Relaxed crystal structures

Li2ZnGeSe4 (Pc), relaxed in r2SCAN:
{"group": "Pc", "cell": {"a": 6.59, "b": 6.882, "c": 10.556, "beta": 128.42}, "sites": [["Li", "2a", 0, 0.1552, 0], ["Li", "2a", 0.2513, 0.3288, 0.7573], ["Zn", "2a", 0.7421, 0.3197, 0.2492], ["Ge", "2a", 0.4957, 0.1771, 0.5021], ["Se", "2a", 0.1334, 0.19, 0.4993], ["Se", "2a", 0.3834, 0.3235, 0.264], ["Se", "2a", 0.6177, 0.1479, 0.0073], ["Se", "2a", 0.8458, 0.3392, 0.7369]]}

Na2ZnGeO4 (P2/m), relaxed in r2SCAN:
{"group": "P2/m", "cell": {"a": 5.246, "b": 2.981, "c": 5.57, "beta": 108.3}, "sites": [["Na", "1a", 0, 0, 0], ["Na", "1e", 0.5, 0.5, 0], ["Zn", "1f", 0, 0.5, 0.5], ["Ge", "1g", 0.5, 0, 0.5], ["O", "2m", 0.2649, 0, 0.693], ["O", "2n", 0.2865, 0.5, 0.2976]]}
